Relaxed surfaces of YbSr2Ca2P2C3 (Pnma)

Miller indices refer to the conventional cell with roughly a = 7.5 Å, b = 14.3 Å, c = 7.5 Å. A slab's termination, or an adsorbate's site, needn't be the most stable one. Unless it was free, the lattice is the bulk crystal's, which may come from another functional.

A (011) slab (24 C, 16 Ca, 16 P, 16 Sr and 8 Yb atoms), relaxed in RPBE with the first 32 atoms held:
80
Lattice="7.6689 0 0 0 16.4303 0 0 0 27.6182" pbc="T T F"
C 4.346 1.033 11.335
C 7.158 9.248 11.335
Ca 4.815 7.499 12.004
Ca 6.689 15.714 12.004
Yb 1.907 1.463 12.155
C 5.241 1.5 12.223
Yb 1.928 9.679 12.155
C 6.262 9.715 12.223
Sr 4.03 4.117 12.372
Sr 7.474 12.332 12.372
C 6.186 1.958 13.097
P 2.175 6.957 13.133
C 5.318 10.173 13.097
P 1.659 15.172 13.133
Sr 0.195 4.529 13.156
Sr 3.639 12.744 13.156
Sr 4.03 0.136 14.462
C 2.351 2.706 14.521
P 5.494 5.923 14.485
Sr 7.474 8.351 14.462
C 1.483 10.921 14.521
P 6.01 14.138 14.485
Sr 0.195 0.547 15.246
Sr 3.639 8.762 15.246
C 1.406 3.165 15.395
C 2.428 11.38 15.395
Yb 5.741 3.201 15.464
Yb 5.762 11.416 15.464
Ca 2.854 5.38 15.614
Ca 0.98 13.595 15.614
C 0.511 3.631 16.283
C 3.323 11.846 16.283
P 5.451 2.417 7.705
P 6.052 10.632 7.705
Sr 0 4.897 7.85
Sr 3.834 13.112 7.85
C 1.881 6.986 8.29
Yb 5.024 8.137 8.314
C 1.953 15.201 8.29
Yb 6.48 16.352 8.314
Sr 3.724 4.854 8.428
Sr 0.111 13.07 8.428
Ca 3.041 1.398 8.974
Ca 0.794 9.614 8.974
C 2.608 7.772 9.097
C 1.226 15.987 9.097
C 0.611 0.386 9.989
C 3.224 8.601 9.989
P 5.948 5.668 10.159
P 5.556 13.883 10.159
Ca 6.724 2.531 10.285
P 1.713 3.743 10.344
Ca 4.779 10.746 10.285
P 2.121 11.958 10.344
Ca 0.96 6.672 10.641
Ca 2.874 14.887 10.641
Ca 6.708 6.208 16.977
Ca 4.795 14.423 16.977
P 5.548 0.922 17.274
Ca 2.89 2.134 17.333
P 5.955 9.137 17.274
Ca 0.944 10.349 17.333
P 1.721 7.211 17.459
P 2.113 15.427 17.459
C 4.445 4.279 17.629
C 7.058 12.494 17.629
C 5.061 5.108 18.521
C 6.443 13.323 18.521
Ca 6.875 3.266 18.645
Ca 4.628 11.481 18.645
Sr 3.945 8.025 19.19
Sr 7.558 16.24 19.19
Yb 2.645 4.742 19.304
C 5.788 5.893 19.328
Yb 1.189 12.957 19.304
C 5.716 14.108 19.328
Sr 0 7.982 19.768
Sr 3.835 16.198 19.768
P 1.616 2.247 19.913
P 2.218 10.462 19.913

A (011) slab with N added as an adsorbate (24 C, 16 Ca, 1 N, 16 P, 16 Sr and 8 Yb atoms, net moment 1 μB), relaxed in RPBE with the first 56 atoms held:
81
Lattice="7.6689 0 0 0 16.4303 0 0 0 27.6182" pbc="T T F"
P 5.451 2.417 6.455
P 6.052 10.632 6.455
Sr 0 4.897 6.6
Sr 3.834 13.112 6.6
C 1.881 6.986 7.04
C 1.953 15.201 7.04
Yb 5.024 8.137 7.064
Yb 6.48 16.352 7.064
Sr 3.724 4.854 7.178
Sr 0.111 13.07 7.178
Ca 3.041 1.398 7.724
Ca 0.794 9.614 7.724
C 2.608 7.772 7.847
C 1.226 15.987 7.847
C 0.611 0.386 8.739
C 3.224 8.601 8.739
P 5.948 5.668 8.909
P 5.556 13.883 8.909
Ca 6.724 2.531 9.035
Ca 4.779 10.746 9.035
P 1.713 3.743 9.094
P 2.121 11.958 9.094
Ca 0.96 6.672 9.391
Ca 2.874 14.887 9.391
C 4.346 1.033 10.085
C 7.158 9.248 10.085
Ca 4.815 7.499 10.754
Ca 6.689 15.714 10.754
Yb 1.907 1.463 10.905
Yb 1.928 9.679 10.905
C 5.241 1.5 10.973
C 6.262 9.715 10.973
Sr 4.03 4.117 11.122
Sr 7.474 12.332 11.122
C 6.186 1.958 11.847
C 5.318 10.173 11.847
Sr 0.195 4.529 11.906
P 2.175 6.957 11.883
Sr 3.639 12.744 11.906
P 1.659 15.172 11.883
Sr 4.03 0.136 13.212
P 5.494 5.923 13.235
Sr 7.474 8.351 13.212
P 6.01 14.138 13.235
C 2.351 2.706 13.271
C 1.483 10.921 13.271
Sr 0.195 0.547 13.996
Sr 3.639 8.762 13.996
C 1.406 3.165 14.145
C 2.428 11.38 14.145
Yb 5.741 3.201 14.214
Yb 5.762 11.416 14.214
Ca 2.854 5.38 14.364
Ca 0.98 13.595 14.364
C 0.511 3.631 15.033
C 3.323 11.846 15.033
Ca 6.713 6.183 15.734
Ca 4.746 14.427 15.739
P 5.563 0.915 15.989
P 5.959 9.137 16.015
P 2.122 15.597 15.959
Ca 2.92 2.128 16.086
Ca 0.951 10.386 16.09
P 1.728 7.18 16.236
C 7.084 12.456 16.331
C 4.477 4.289 16.378
C 6.466 13.286 17.213
C 5.074 5.112 17.29
Ca 6.876 3.211 17.385
Ca 4.553 11.536 17.407
N 2.076 14.713 17.542
Sr 7.65 16.17 17.831
Sr 3.965 8.037 17.918
Yb 2.649 4.736 18.015
C 5.779 5.908 18.104
C 5.795 14.053 18.08
Yb 1.025 12.886 18.299
Sr 7.659 8.022 18.494
Sr 3.811 16.078 18.534
P 1.636 2.259 18.65
P 2.205 10.397 18.707

A (011) slab with N added as an adsorbate (24 C, 16 Ca, 1 N, 16 P, 16 Sr and 8 Yb atoms, net moment 1 μB), relaxed in RPBE with the first 56 atoms held:
81
Lattice="7.6689 0 0 0 16.4303 0 0 0 27.6182" pbc="T T F"
P 5.451 2.417 6.455
P 6.052 10.632 6.455
Sr 0 4.897 6.6
Sr 3.834 13.112 6.6
C 1.881 6.986 7.04
C 1.953 15.201 7.04
Yb 5.024 8.137 7.064
Yb 6.48 16.352 7.064
Sr 3.724 4.854 7.178
Sr 0.111 13.07 7.178
Ca 3.041 1.398 7.724
Ca 0.794 9.614 7.724
C 2.608 7.772 7.847
C 1.226 15.987 7.847
C 0.611 0.386 8.739
C 3.224 8.601 8.739
P 5.948 5.668 8.909
P 5.556 13.883 8.909
Ca 6.724 2.531 9.035
Ca 4.779 10.746 9.035
P 1.713 3.743 9.094
P 2.121 11.958 9.094
Ca 0.96 6.672 9.391
Ca 2.874 14.887 9.391
C 4.346 1.033 10.085
C 7.158 9.248 10.085
Ca 4.815 7.499 10.754
Ca 6.689 15.714 10.754
Yb 1.907 1.463 10.905
Yb 1.928 9.679 10.905
C 5.241 1.5 10.973
C 6.262 9.715 10.973
Sr 4.03 4.117 11.122
Sr 7.474 12.332 11.122
C 6.186 1.958 11.847
C 5.318 10.173 11.847
Sr 0.195 4.529 11.906
P 2.175 6.957 11.883
Sr 3.639 12.744 11.906
P 1.659 15.172 11.883
Sr 4.03 0.136 13.212
P 5.494 5.923 13.235
Sr 7.474 8.351 13.212
P 6.01 14.138 13.235
C 2.351 2.706 13.271
C 1.483 10.921 13.271
Sr 0.195 0.547 13.996
Sr 3.639 8.762 13.996
C 1.406 3.165 14.145
C 2.428 11.38 14.145
Yb 5.741 3.201 14.214
Yb 5.762 11.416 14.214
Ca 2.854 5.38 14.364
Ca 0.98 13.595 14.364
C 0.511 3.631 15.033
C 3.323 11.846 15.033
Ca 4.776 14.45 15.717
Ca 6.664 6.163 15.804
P 5.545 0.898 16.005
P 5.976 9.124 16.038
Ca 2.862 2.018 16.052
Ca 0.973 10.406 16.065
P 2.111 15.482 16.132
C 4.603 4.268 16.28
P 1.724 7.174 16.334
C 7.112 12.49 16.388
C 6.462 13.328 17.247
Ca 6.857 3.148 17.288
C 4.916 5.05 17.401
Ca 4.669 11.517 17.38
Yb 2.53 4.743 17.807
Sr 4.004 8.077 18.047
C 5.695 14.09 18.036
Sr 7.571 16.204 17.973
Yb 1.239 13.01 18.062
C 5.662 5.776 18.249
P 1.591 2.257 18.607
Sr 3.765 16.113 18.585
Sr 0.156 8.41 18.682
P 2.326 10.554 18.681
N 6.067 6.704 19.013

A (011) slab with N added as an adsorbate (24 C, 16 Ca, 1 N, 16 P, 16 Sr and 8 Yb atoms), relaxed in RPBE with the first 56 atoms held:
81
Lattice="7.6689 0 0 0 16.4303 0 0 0 27.6182" pbc="T T F"
P 5.451 2.417 6.455
P 6.052 10.632 6.455
Sr 0 4.897 6.6
Sr 3.834 13.112 6.6
C 1.881 6.986 7.04
C 1.953 15.201 7.04
Yb 5.024 8.137 7.064
Yb 6.48 16.352 7.064
Sr 3.724 4.854 7.178
Sr 0.111 13.07 7.178
Ca 3.041 1.398 7.724
Ca 0.794 9.614 7.724
C 2.608 7.772 7.847
C 1.226 15.987 7.847
C 0.611 0.386 8.739
C 3.224 8.601 8.739
P 5.948 5.668 8.909
P 5.556 13.883 8.909
Ca 6.724 2.531 9.035
Ca 4.779 10.746 9.035
P 1.713 3.743 9.094
P 2.121 11.958 9.094
Ca 0.96 6.672 9.391
Ca 2.874 14.887 9.391
C 4.346 1.033 10.085
C 7.158 9.248 10.085
Ca 4.815 7.499 10.754
Ca 6.689 15.714 10.754
Yb 1.907 1.463 10.905
Yb 1.928 9.679 10.905
C 5.241 1.5 10.973
C 6.262 9.715 10.973
Sr 4.03 4.117 11.122
Sr 7.474 12.332 11.122
C 6.186 1.958 11.847
C 5.318 10.173 11.847
Sr 0.195 4.529 11.906
P 2.175 6.957 11.883
Sr 3.639 12.744 11.906
P 1.659 15.172 11.883
Sr 4.03 0.136 13.212
P 5.494 5.923 13.235
Sr 7.474 8.351 13.212
P 6.01 14.138 13.235
C 2.351 2.706 13.271
C 1.483 10.921 13.271
Sr 0.195 0.547 13.996
Sr 3.639 8.762 13.996
C 1.406 3.165 14.145
C 2.428 11.38 14.145
Yb 5.741 3.201 14.214
Yb 5.762 11.416 14.214
Ca 2.854 5.38 14.364
Ca 0.98 13.595 14.364
C 0.511 3.631 15.033
C 3.323 11.846 15.033
P 5.432 0.858 15.843
Ca 6.528 6.183 15.751
Ca 4.608 14.439 15.873
Ca 0.924 10.251 16.013
P 1.521 7.252 16.077
P 5.811 9.078 16.068
C 7.157 12.287 16.126
Ca 2.908 1.933 16.242
C 4.088 4.368 16.478
P 1.928 15.337 16.476
C 6.475 13.032 17.025
Yb 1.675 4.594 17.33
C 4.814 5.148 17.332
Ca 4.511 11.374 17.405
N 4.875 1.057 17.537
Ca 6.081 3.066 17.871
Sr 3.751 7.826 17.905
Yb 1.03 12.909 17.998
C 5.883 13.736 17.988
Sr 7.1 16.207 17.993
C 5.687 5.84 18.078
Sr 7.472 8.054 18.474
P 2.092 10.372 18.648
P 1.119 2.264 18.727
Sr 3.234 0.137 18.983
